Relaxed structures: Fm-3m Ca(100) on Fm-3m K2Te(110)

6 cells of Ca(100) on 2 of K2Te(110), with [011] along [001]; the film is strained by +3.5% and −2.4% in the plane and −1.0% along its normal. The learned potential PET-MAD placed the film on the substrate, for up to three pairs of terminations. DFT then relaxed up to 6 Å on each side of the interface, with the rest of the substrate held and the rest of the film rigid, and the same atoms of each slab alone.

The interface (Ca30K28Te14), relaxed in r2SCAN+rVV10:
72
Lattice="0 8.1311 0 -11.4991 0 0 0 0 44.8" pbc="T T F"
K -8.63 1.867 6.844
K -2.88 1.867 6.844
K -8.629 6.262 6.84
K -2.879 6.262 6.84
Te -5.755 8.13 6.91
Te -0.005 8.13 6.91
Te -8.63 4.066 9.58
Te -2.881 4.066 9.58
K -5.752 2.044 9.676
K -0.003 2.044 9.676
K -5.753 6.087 9.678
K -0.003 6.087 9.678
Te -5.75 0 12.503
Te 0 0 12.503
K -8.624 2.033 12.503
K -2.875 2.033 12.503
K -8.624 6.098 12.503
K -2.875 6.098 12.503
K -5.75 2.033 15.378
K 0 2.033 15.378
Te -8.624 4.066 15.378
Te -2.875 4.066 15.378
K -5.75 6.098 15.378
K 0 6.098 15.378
Te -5.75 0 18.253
Te 0 0 18.253
K -8.624 2.033 18.253
K -2.875 2.033 18.253
K -8.624 6.098 18.253
K -2.875 6.098 18.253
K -5.757 2.097 21.016
K -5.755 6.031 21.014
Te -8.668 4.064 21.095
Te -2.845 4.064 21.095
K -0.006 2.012 21.209
K -0.007 6.116 21.209
Te -5.766 8.128 23.705
K -8.531 2.044 23.961
K -3.003 2.049 23.961
K -8.525 6.071 23.966
K -3.004 6.073 23.964
Te -0.021 8.126 24.307
Ca -5.779 8.12 26.821
Ca -5.789 4.053 27.13
Ca -9.763 8.117 27.137
Ca -1.799 8.126 27.141
Ca -9.649 4.051 27.44
Ca -1.935 4.06 27.449
Ca -7.683 1.961 29.824
Ca -3.894 1.965 29.828
Ca -7.683 6.142 29.824
Ca -3.894 6.149 29.828
Ca -0.038 1.981 29.975
Ca -0.037 6.129 29.974
Ca -9.622 4.054 32.575
Ca -5.789 4.054 32.575
Ca -1.956 4.054 32.575
Ca -9.622 8.12 32.575
Ca -5.789 8.12 32.575
Ca -1.956 8.12 32.575
Ca -7.708 2.017 35.306
Ca -3.875 2.017 35.306
Ca -0.042 2.017 35.306
Ca -7.708 6.083 35.306
Ca -3.875 6.083 35.306
Ca -0.042 6.083 35.306
Ca -9.622 4.046 37.962
Ca -5.789 4.046 37.962
Ca -1.956 4.046 37.962
Ca -9.622 8.111 37.962
Ca -5.789 8.111 37.962
Ca -1.956 8.111 37.962

The strained slab of Fm-3m Ca(100) alone (Ca30), relaxed in r2SCAN+rVV10:
30
Lattice="0 8.1311 0 -11.4991 0 0 0 0 24" pbc="T T F"
Ca -5.782 0.061 6.612
Ca -9.65 3.96 6.617
Ca -1.982 4.043 6.615
Ca -5.814 4.125 6.614
Ca -9.619 8.025 6.619
Ca -1.942 8.104 6.617
Ca -7.718 2.014 9.276
Ca -3.886 2.041 9.278
Ca -0.053 1.988 9.28
Ca -0.051 6.05 9.278
Ca -7.715 6.078 9.28
Ca -3.885 6.107 9.274
Ca -9.631 4.051 12.001
Ca -5.798 4.051 12.001
Ca -1.965 4.051 12.001
Ca -9.631 8.117 12.001
Ca -5.798 8.117 12.001
Ca -1.965 8.117 12.001
Ca -7.717 2.014 14.731
Ca -3.884 2.014 14.731
Ca -0.051 2.014 14.731
Ca -7.717 6.08 14.731
Ca -3.884 6.08 14.731
Ca -0.051 6.08 14.731
Ca -9.631 4.043 17.388
Ca -5.798 4.043 17.388
Ca -1.965 4.043 17.388
Ca -9.631 8.108 17.388
Ca -5.798 8.108 17.388
Ca -1.965 8.108 17.388
